Relaxed structures from a DFT study of the (22-41)[1-100] symmetric tilt grain boundary in hcp Os

They can include metastable forms and reference structures, such as a clean host or a free molecule. Learned potentials proposed many of the starting structures, and made any amorphous part.

One form of the boundary (Os72), relaxed in r2SCAN:
72
Lattice="4.7424 0 0 -2.3712 8.7429 0 0 0 24.91" pbc="T T T"
Os 1.973 5.538 0.128
Os 0.396 3.413 0.577
Os 1.981 1.287 0.889
Os -1.977 7.892 1.153
Os -0.411 5.749 1.446
Os 2.773 3.605 1.931
Os -0.385 1.493 2.267
Os 0.394 8.131 2.492
Os 1.944 5.943 2.758
Os 0.409 3.804 3.298
Os 1.987 1.701 3.658
Os -1.988 8.335 3.862
Os -0.433 6.197 4.023
Os 2.817 3.984 4.666
Os -0.348 1.909 5.188
Os 0.397 8.472 5.203
Os 1.915 6.326 5.299
Os -0.457 6.326 6.487
Os 2.023 1.909 6.598
Os -1.974 8.472 6.583
Os 0.446 3.984 7.12
Os 1.938 6.197 7.763
Os 0.383 8.335 7.924
Os -0.384 1.701 8.128
Os 2.78 3.804 8.488
Os -0.427 5.943 9.029
Os -1.977 8.131 9.295
Os 1.986 1.493 9.519
Os 0.402 3.605 9.855
Os 1.96 5.749 10.34
Os 0.395 7.892 10.633
Os 4.352 1.287 10.897
Os 2.767 3.413 11.209
Os -0.399 5.538 11.658
Os -1.98 7.673 11.994
Os 1.98 1.07 12.248
Os 0.399 3.205 12.583
Os 1.975 5.33 13.032
Os 0.39 7.456 13.344
Os 4.348 0.851 13.608
Os 2.782 2.994 13.901
Os -0.402 5.138 14.386
Os 2.756 7.25 14.722
Os 1.977 0.612 14.947
Os 0.427 2.8 15.213
Os 1.962 4.939 15.753
Os 0.384 7.042 16.113
Os 4.359 0.408 16.317
Os 2.804 2.546 16.478
Os -0.446 4.759 17.121
Os 2.719 6.833 17.643
Os 1.974 0.271 17.658
Os 0.457 2.417 17.754
Os 2.828 2.417 18.942
Os 4.345 0.271 19.038
Os 0.348 6.833 19.053
Os 1.925 4.759 19.575
Os 0.433 2.546 20.218
Os 1.988 0.408 20.379
Os 2.755 7.042 20.583
Os -0.409 4.939 20.943
Os 2.798 2.8 21.484
Os 4.348 0.612 21.75
Os 0.385 7.25 21.974
Os 1.969 5.138 22.31
Os 0.411 2.994 22.795
Os 1.977 0.851 23.088
Os -1.981 7.456 23.352
Os -0.396 5.33 23.664
Os 2.77 3.205 24.113
Os 4.351 1.07 24.449
Os 0.391 7.673 24.703

One form of the boundary (Os136), relaxed in r2SCAN:
136
Lattice="9.4848 0 0 -2.3712 8.7429 0 0 0 23.6208" pbc="T T T"
Os 0.382 3.539 0.221
Os 5.136 3.527 0.216
Os 1.977 1.408 0.507
Os 6.717 1.42 0.492
Os -1.948 7.983 0.774
Os 2.777 7.965 0.786
Os 4.335 5.851 1.21
Os -0.409 5.836 1.314
Os 2.763 3.745 1.598
Os 7.495 3.725 1.594
Os -0.389 1.639 1.836
Os 4.353 1.637 1.857
Os 0.425 8.202 2.078
Os 5.171 8.224 2.051
Os 1.954 6.034 2.593
Os 6.693 6.03 2.613
Os 0.396 3.905 3.03
Os 5.074 4.008 3.096
Os 1.996 1.782 3.199
Os 6.703 1.844 3.197
Os -1.953 8.408 3.331
Os 2.832 8.405 3.332
Os -0.486 6.175 4.013
Os 5.197 8.494 4.518
Os -0.394 1.9 4.56
Os 4.348 1.9 4.564
Os 2.72 4.071 4.573
Os 7.463 4.071 4.551
Os 0.455 8.494 4.606
Os 4.257 6.175 5.11
Os -1.91 8.405 5.791
Os 2.79 8.408 5.793
Os 1.961 1.844 5.927
Os 6.739 1.782 5.925
Os 0.331 4.008 6.028
Os 5.139 3.905 6.093
Os 1.95 6.03 6.51
Os 6.696 6.034 6.53
Os 5.167 8.202 7.045
Os 0.428 8.224 7.072
Os -0.389 1.637 7.266
Os 4.353 1.639 7.288
Os 2.753 3.725 7.529
Os 7.506 3.745 7.526
Os 4.334 5.836 7.809
Os -0.407 5.851 7.914
Os -1.965 7.965 8.338
Os 2.795 7.983 8.35
Os 1.975 1.42 8.632
Os 6.72 1.408 8.617
Os 0.394 3.527 8.908
Os 5.125 3.539 8.902
Os 1.986 5.634 9.257
Os 6.714 5.639 9.251
Os 5.14 7.763 9.64
Os 0.407 7.767 9.662
Os 9.087 1.19 9.948
Os 4.348 1.191 9.959
Os 2.759 3.317 10.318
Os 7.502 3.318 10.275
Os -0.387 5.426 10.616
Os 4.354 5.424 10.659
Os -1.977 7.552 10.975
Os 2.769 7.553 10.986
Os 1.964 0.976 11.271
Os 6.716 0.98 11.293
Os 0.385 3.108 11.677
Os 5.142 3.104 11.683
Os 1.978 5.216 12.026
Os 6.731 5.204 12.032
Os 0.396 7.323 12.302
Os 5.136 7.335 12.317
Os 4.336 0.778 12.596
Os 9.061 0.76 12.584
Os 2.779 2.892 13.02
Os 7.522 2.907 13.125
Os -0.382 5.018 13.404
Os 4.35 4.998 13.408
Os 7.503 7.104 13.646
Os 2.761 7.106 13.667
Os 1.943 0.519 13.862
Os 6.689 0.541 13.889
Os 0.421 2.712 14.424
Os 5.16 2.709 14.404
Os 6.717 4.838 14.84
Os 2.04 4.735 14.906
Os 0.411 6.899 15.007
Os 5.117 6.961 15.009
Os 4.281 0.338 15.143
Os 9.066 0.335 15.141
Os 7.599 2.568 15.824
Os 1.917 0.249 16.328
Os 6.659 0.249 16.416
Os -0.349 4.672 16.361
Os 4.393 4.672 16.383
Os 2.766 6.842 16.374
Os 7.508 6.842 16.37
Os 2.857 2.568 16.921
Os 4.324 0.335 17.603
Os 9.024 0.338 17.601
Os 5.153 6.899 17.737
Os 0.375 6.961 17.735
Os 6.782 4.735 17.838
Os 1.975 4.838 17.904
Os 0.417 2.709 18.34
Os 5.163 2.712 18.321
Os 1.947 0.541 18.856
Os 6.685 0.519 18.882
Os 2.76 7.104 19.098
Os 7.503 7.106 19.077
Os -0.392 4.998 19.336
Os 4.361 5.018 19.34
Os 2.78 2.907 19.619
Os 7.521 2.892 19.724
Os 9.079 0.778 20.148
Os 4.319 0.76 20.16
Os 0.394 7.335 20.427
Os 5.139 7.323 20.442
Os 1.989 5.204 20.712
Os 6.72 5.216 20.718
Os 0.4 3.104 21.061
Os 5.128 3.108 21.067
Os 1.974 0.98 21.451
Os 6.706 0.976 21.473
Os -1.974 7.553 21.758
Os 2.765 7.552 21.77
Os -0.388 5.424 22.085
Os 4.355 5.426 22.128
Os 7.501 3.317 22.426
Os 2.76 3.318 22.47
Os 4.345 1.19 22.796
Os 9.091 1.191 22.785
Os 0.397 7.763 23.104
Os 5.15 7.767 23.082
Os 1.971 5.639 23.494
Os 6.728 5.634 23.487

One form of the boundary (Os146), relaxed in r2SCAN:
146
Lattice="9.4848 0 0 -2.3712 8.7429 0 0 0 25.2551" pbc="T T T"
Os -0.803 5.596 0.11
Os 3.942 5.606 0.118
Os 0.783 3.469 0.394
Os 5.524 3.477 0.411
Os 3.96 1.334 0.701
Os 8.687 1.341 0.726
Os -1.595 7.94 1.067
Os 3.158 7.938 1.131
Os 1.571 5.81 1.508
Os 6.307 5.825 1.498
Os 3.151 3.707 1.748
Os 7.884 3.69 1.755
Os 1.588 1.525 2.025
Os 6.327 1.531 2.041
Os 0.784 8.152 2.442
Os 5.513 8.143 2.505
Os -0.786 6.02 2.804
Os 3.926 6.032 2.876
Os 0.791 3.914 3.138
Os 5.518 3.948 3.103
Os 3.956 1.786 3.321
Os 8.71 1.797 3.344
Os -1.505 8.31 3.686
Os 3.096 8.357 3.84
Os 1.503 6.24 4.339
Os 6.283 6.273 4.377
Os 3.125 4.068 4.489
Os 7.879 4.154 4.476
Os 1.595 1.909 4.616
Os 6.337 1.996 4.619
Os 3.996 1.966 5.823
Os 8.653 2.13 5.87
Os 0.782 4.14 5.901
Os 5.508 4.158 5.891
Os 3.794 6.165 5.949
Os 4.626 8.519 5.862
Os 7.004 8.493 5.882
Os -0.814 6.276 6.039
Os 0.77 8.399 6.565
Os 1.568 1.842 7.122
Os 6.34 1.932 7.13
Os 3.159 3.953 7.301
Os 7.865 4.083 7.323
Os 6.295 6.23 7.41
Os 1.571 6.08 7.526
Os 3.142 8.242 7.935
Os -1.479 8.215 8.081
Os 3.969 1.643 8.406
Os 8.719 1.657 8.4
Os 0.794 3.789 8.669
Os 5.517 3.847 8.676
Os 3.938 5.933 8.91
Os -0.781 5.9 8.959
Os 0.816 8.036 9.275
Os 5.532 8.038 9.308
Os 1.603 1.426 9.742
Os 6.333 1.418 9.708
Os 3.167 3.577 10.018
Os 7.895 3.571 10.017
Os 1.584 5.704 10.285
Os 6.328 5.708 10.303
Os 3.174 7.828 10.646
Os -1.573 7.827 10.688
Os 3.963 1.22 11.046
Os 8.699 1.227 11.043
Os 0.798 3.357 11.387
Os 5.539 3.353 11.372
Os -0.786 5.483 11.67
Os 3.957 5.487 11.659
Os 0.799 7.617 12.012
Os 5.543 7.619 11.969
Os 1.589 1.006 12.43
Os 6.324 1.014 12.411
Os 3.171 3.137 12.745
Os 7.916 3.147 12.738
Os 1.589 5.266 13.038
Os 6.33 5.274 13.021
Os 3.154 7.409 13.329
Os -1.573 7.402 13.354
Os 8.709 0.803 13.695
Os 3.955 0.805 13.759
Os 0.807 2.918 14.126
Os 5.542 2.933 14.136
Os 3.963 5.036 14.376
Os -0.77 5.053 14.383
Os 0.786 7.212 14.669
Os 5.526 7.218 14.653
Os 1.601 0.6 15.132
Os 6.329 0.591 15.069
Os 7.899 2.723 15.432
Os 3.188 2.711 15.503
Os 1.596 4.795 15.731
Os 6.323 4.829 15.765
Os 3.158 6.957 15.949
Os -1.597 6.946 15.972
Os 8.618 0.433 16.313
Os 4.018 0.386 16.468
Os 0.831 2.47 17.004
Os 5.611 2.503 16.967
Os -0.766 4.589 17.104
Os 3.989 4.675 17.117
Os 0.776 6.747 17.247
Os 5.519 6.834 17.243
Os 2.487 0.224 18.489
Os 0.109 0.25 18.51
Os 1.606 4.584 18.519
Os 6.332 4.603 18.528
Os -1.54 6.613 18.497
Os 3.118 6.777 18.45
Os 3.319 2.577 18.577
Os 7.927 2.466 18.666
Os 6.344 0.344 19.193
Os 5.546 6.9 19.75
Os 0.773 6.811 19.757
Os 3.955 4.79 19.928
Os 0.818 2.513 20.038
Os -0.752 4.66 19.951
Os 5.542 2.662 20.154
Os 3.971 0.501 20.563
Os 8.593 0.528 20.708
Os -1.605 7.086 21.027
Os 3.145 7.1 21.033
Os 1.597 4.896 21.303
Os 6.32 4.954 21.297
Os 3.175 2.81 21.537
Os 7.895 2.842 21.586
Os 1.582 0.705 21.935
Os 6.298 0.707 21.902
Os 0.78 7.325 22.336
Os 5.511 7.317 22.37
Os -0.782 5.171 22.645
Os 3.947 5.166 22.646
Os 0.786 3.035 22.93
Os 5.53 3.039 22.913
Os 3.94 0.915 23.274
Os 8.687 0.916 23.315
Os -1.585 7.516 23.671
Os 3.151 7.523 23.673
Os 1.575 5.39 23.999
Os 6.316 5.386 24.014
Os 3.156 3.256 24.287
Os 7.9 3.26 24.298
Os 1.571 1.124 24.597
Os 6.315 1.126 24.64
Os 0.789 7.729 25.038
Os 5.525 7.736 25.058

One form of the boundary (Os74), relaxed in r2SCAN:
74
Lattice="4.7424 0 0 -2.3712 8.7429 0 0 0 25.739" pbc="T T T"
Os 2.755 5.455 0.35
Os -0.386 3.306 0.671
Os 2.759 1.179 1.055
Os 1.979 7.798 1.361
Os 0.405 5.67 1.661
Os 1.955 3.527 2.073
Os 0.392 1.383 2.408
Os -0.397 8.005 2.723
Os 2.762 5.884 3.017
Os -0.416 3.715 3.275
Os 2.769 1.578 3.789
Os 1.984 8.243 4.087
Os 0.414 6.09 4.329
Os 1.934 3.924 4.737
Os 0.394 1.796 5.139
Os -0.362 8.481 5.556
Os 2.766 6.346 5.661
Os -0.475 4.154 5.805
Os 0.442 6.385 6.951
Os 1.993 8.585 6.958
Os 2.744 1.987 7.164
Os -0.466 4.142 8.076
Os 2.755 6.314 8.226
Os -0.374 8.427 8.371
Os 0.402 1.777 8.745
Os 1.93 3.916 9.164
Os 0.414 6.084 9.577
Os 1.989 8.222 9.801
Os 2.763 1.57 10.056
Os -0.407 3.708 10.613
Os 2.767 5.87 10.88
Os -0.393 8.001 11.172
Os 0.39 1.369 11.481
Os 1.962 3.504 11.819
Os 0.408 5.658 12.236
Os 1.983 7.788 12.536
Os 2.764 1.162 12.854
Os -0.384 3.288 13.219
Os 2.757 5.437 13.54
Os -0.388 7.564 13.925
Os 0.393 0.944 14.231
Os 1.967 3.073 14.531
Os 0.417 5.216 14.942
Os 1.98 7.36 15.277
Os 2.768 0.738 15.593
Os -0.391 2.859 15.887
Os 2.787 5.028 16.144
Os -0.397 7.165 16.659
Os 0.387 0.5 16.956
Os 1.958 2.653 17.199
Os 0.437 4.818 17.606
Os 1.977 6.947 18.009
Os 2.733 0.262 18.425
Os -0.395 2.397 18.53
Os 2.846 4.589 18.674
Os 0.378 0.158 19.827
Os 1.929 2.358 19.82
Os -0.373 6.756 20.034
Os 2.837 4.601 20.946
Os -0.384 2.428 21.095
Os 2.745 0.316 21.241
Os 1.97 6.966 21.614
Os 0.441 4.826 22.034
Os 1.957 2.658 22.446
Os 0.382 0.521 22.671
Os -0.392 7.173 22.926
Os 2.778 5.035 23.482
Os -0.396 2.873 23.75
Os 2.765 0.742 24.041
Os 1.981 7.374 24.35
Os 0.409 5.239 24.689
Os 1.964 3.085 25.106
Os 0.388 0.955 25.405
Os -0.393 7.581 25.723

One form of the boundary (Os74), relaxed in r2SCAN:
74
Lattice="4.7424 0 0 -2.3712 8.7429 0 0 0 25.6209" pbc="T T T"
Os -0.518 8.223 0.027
Os 2.665 6.079 0.276
Os -0.605 3.913 0.746
Os 2.63 1.769 1.091
Os 1.872 8.437 1.4
Os 0.286 6.324 1.6
Os 1.768 4.163 1.88
Os 0.201 1.99 2.523
Os 2.748 6.468 2.882
Os -0.426 8.601 2.882
Os 3.588 4.112 3.599
Os 0.363 6.321 4.171
Os 1.133 3.751 4.345
Os 2.007 8.492 4.271
Os 2.902 1.828 4.7
Os 2.789 6.059 5.417
Os -0.345 8.222 5.722
Os 0.534 1.642 5.991
Os 2.191 3.733 6.549
Os 0.478 5.874 6.749
Os 2.066 7.999 7.056
Os 2.913 1.393 7.38
Os -0.236 3.533 7.784
Os 2.902 5.662 8.135
Os -0.274 7.79 8.427
Os 0.529 1.167 8.726
Os 2.127 3.301 9.136
Os 0.537 5.46 9.454
Os 2.105 7.576 9.796
Os 2.899 0.945 10.123
Os -0.261 3.097 10.413
Os 2.915 5.24 10.831
Os -0.258 7.362 11.175
Os 0.523 0.744 11.473
Os 2.114 2.881 11.796
Os 0.538 5.028 12.122
Os 2.123 7.149 12.569
Os 2.889 0.52 12.838
Os -0.293 2.663 13.086
Os 2.976 4.829 13.557
Os -0.259 6.974 13.901
Os 0.5 0.306 14.21
Os 2.085 2.419 14.411
Os 0.603 4.58 14.69
Os 2.17 6.753 15.333
Os 2.797 0.142 15.693
Os -0.377 2.275 15.692
Os -1.217 4.631 16.41
Os 2.008 2.422 16.981
Os 0.364 0.251 17.081
Os 1.238 4.992 17.156
Os -0.531 6.915 17.511
Os -0.418 2.684 18.227
Os 2.716 0.52 18.533
Os 1.837 7.101 18.801
Os 0.181 5.01 19.359
Os 1.893 2.869 19.559
Os 0.305 0.744 19.866
Os -0.542 7.35 20.191
Os 2.608 5.21 20.594
Os -0.531 3.081 20.945
Os 2.645 0.953 21.237
Os 1.842 7.576 21.536
Os 0.244 5.442 21.947
Os 1.835 3.283 22.264
Os 0.266 1.167 22.607
Os -0.528 7.798 22.933
Os 2.632 5.646 23.223
Os -0.544 3.503 23.642
Os 2.629 1.381 23.986
Os 1.848 7.999 24.283
Os 0.257 5.862 24.607
Os 1.833 3.715 24.932
Os 0.248 1.593 25.38

The cleaved cell (Os72), relaxed in r2SCAN:
72
Lattice="4.7424 0 0 -2.3712 8.7429 0 0 0 37.91" pbc="T T F"
Os -0.378 6.397 7.004
Os -1.896 8.51 7.271
Os 1.83 1.909 7.597
Os 0.437 4.104 7.879
Os 2.008 6.184 8.147
Os 0.467 8.271 8.487
Os 4.261 1.73 8.795
Os 2.796 3.852 9.158
Os -0.398 5.967 9.563
Os -1.98 8.099 9.851
Os 1.979 1.487 10.168
Os 0.398 3.628 10.524
Os 1.976 5.755 10.886
Os 0.408 7.878 11.224
Os 4.333 1.279 11.525
Os 2.766 3.415 11.848
Os -0.393 5.544 12.242
Os -1.977 7.671 12.578
Os 1.976 1.057 12.871
Os 0.398 3.201 13.2
Os 1.979 5.33 13.617
Os 0.392 7.45 13.942
Os 4.346 0.841 14.221
Os 2.78 2.993 14.518
Os -0.402 5.131 14.986
Os 2.76 7.24 15.324
Os 1.974 0.602 15.556
Os 0.427 2.795 15.826
Os 1.963 4.933 16.351
Os 0.385 7.032 16.715
Os 4.357 0.397 16.924
Os 2.803 2.538 17.089
Os -0.442 4.749 17.721
Os 2.721 6.822 18.244
Os 1.973 0.258 18.265
Os 0.454 2.403 18.358
Os 4.345 0.258 19.645
Os 2.826 2.403 19.552
Os 0.35 6.822 19.666
Os 1.93 4.749 20.189
Os 0.432 2.538 20.821
Os 1.986 0.397 20.986
Os 2.756 7.032 21.195
Os -0.408 4.933 21.559
Os 2.798 2.795 22.084
Os 4.345 0.602 22.354
Os 0.389 7.24 22.586
Os 1.969 5.131 22.923
Os 0.409 2.993 23.392
Os 1.975 0.841 23.689
Os -1.979 7.45 23.968
Os -0.392 5.33 24.293
Os 2.769 3.201 24.71
Os 4.347 1.057 25.039
Os 0.395 7.671 25.332
Os 1.978 5.544 25.668
Os 0.395 3.415 26.062
Os 1.962 1.279 26.385
Os -1.964 7.878 26.686
Os -0.395 5.755 27.024
Os 2.769 3.628 27.386
Os -0.392 1.487 27.742
Os 0.391 8.099 28.059
Os 1.973 5.967 28.347
Os 0.424 3.852 28.752
Os 1.89 1.73 29.115
Os -1.904 8.271 29.423
Os -0.363 6.184 29.763
Os 2.808 4.104 30.031
Os 4.201 1.909 30.313
Os 0.476 8.51 30.639
Os 1.994 6.397 30.906

The cleaved cell (Os72), relaxed in r2SCAN:
72
Lattice="4.7424 0 0 -2.3712 8.7429 0 0 0 37.91" pbc="T T F"
Os 0.464 8.718 6.564
Os -0.389 6.461 7.502
Os -2.089 8.507 7.605
Os 1.909 1.821 8.052
Os 0.448 4.097 8.376
Os 2.003 6.191 8.647
Os 0.43 8.273 9.084
Os -0.427 1.713 9.291
Os 2.789 3.815 9.615
Os -0.42 5.96 10.079
Os -1.978 8.087 10.375
Os 1.97 1.474 10.692
Os 0.396 3.625 11.009
Os 1.967 5.74 11.367
Os 0.398 7.867 11.752
Os 4.341 1.278 12.019
Os 2.77 3.409 12.34
Os -0.394 5.531 12.748
Os -1.98 7.66 13.075
Os 1.975 1.054 13.38
Os 0.396 3.197 13.701
Os 1.978 5.322 14.121
Os 0.39 7.439 14.453
Os 4.347 0.831 14.724
Os 2.784 2.986 15.015
Os -0.403 5.125 15.488
Os 2.759 7.233 15.83
Os 1.975 0.594 16.061
Os 0.427 2.786 16.325
Os 1.962 4.924 16.852
Os 0.385 7.026 17.219
Os 4.358 0.392 17.427
Os 2.804 2.53 17.589
Os -0.446 4.743 18.225
Os 1.974 0.254 18.769
Os 2.719 6.819 18.751
Os 0.455 2.4 18.861
Os 2.826 2.401 20.053
Os 4.346 0.258 20.15
Os 0.35 6.822 20.174
Os 1.933 4.749 20.688
Os 0.435 2.538 21.322
Os 1.986 0.398 21.491
Os 2.759 7.032 21.7
Os -0.407 4.932 22.064
Os 2.801 2.798 22.583
Os 4.35 0.602 22.854
Os 0.388 7.24 23.092
Os 1.972 5.134 23.426
Os 0.412 3 23.896
Os 1.979 0.842 24.196
Os -1.978 7.451 24.474
Os -0.392 5.336 24.81
Os 2.773 3.203 25.211
Os 4.351 1.059 25.531
Os 0.396 7.674 25.857
Os 1.979 5.546 26.156
Os 0.402 3.408 26.563
Os 1.974 1.279 26.89
Os -1.968 7.885 27.186
Os -0.403 5.75 27.528
Os 2.76 3.635 27.886
Os -0.39 1.471 28.223
Os 0.408 8.105 28.584
Os 1.948 5.97 28.819
Os 0.416 3.833 29.301
Os 1.985 1.722 29.628
Os -1.937 8.288 29.892
Os -0.259 6.22 30.298
Os 2.803 4.126 30.513
Os -0.441 1.937 30.731
Os 1.878 6.383 31.346
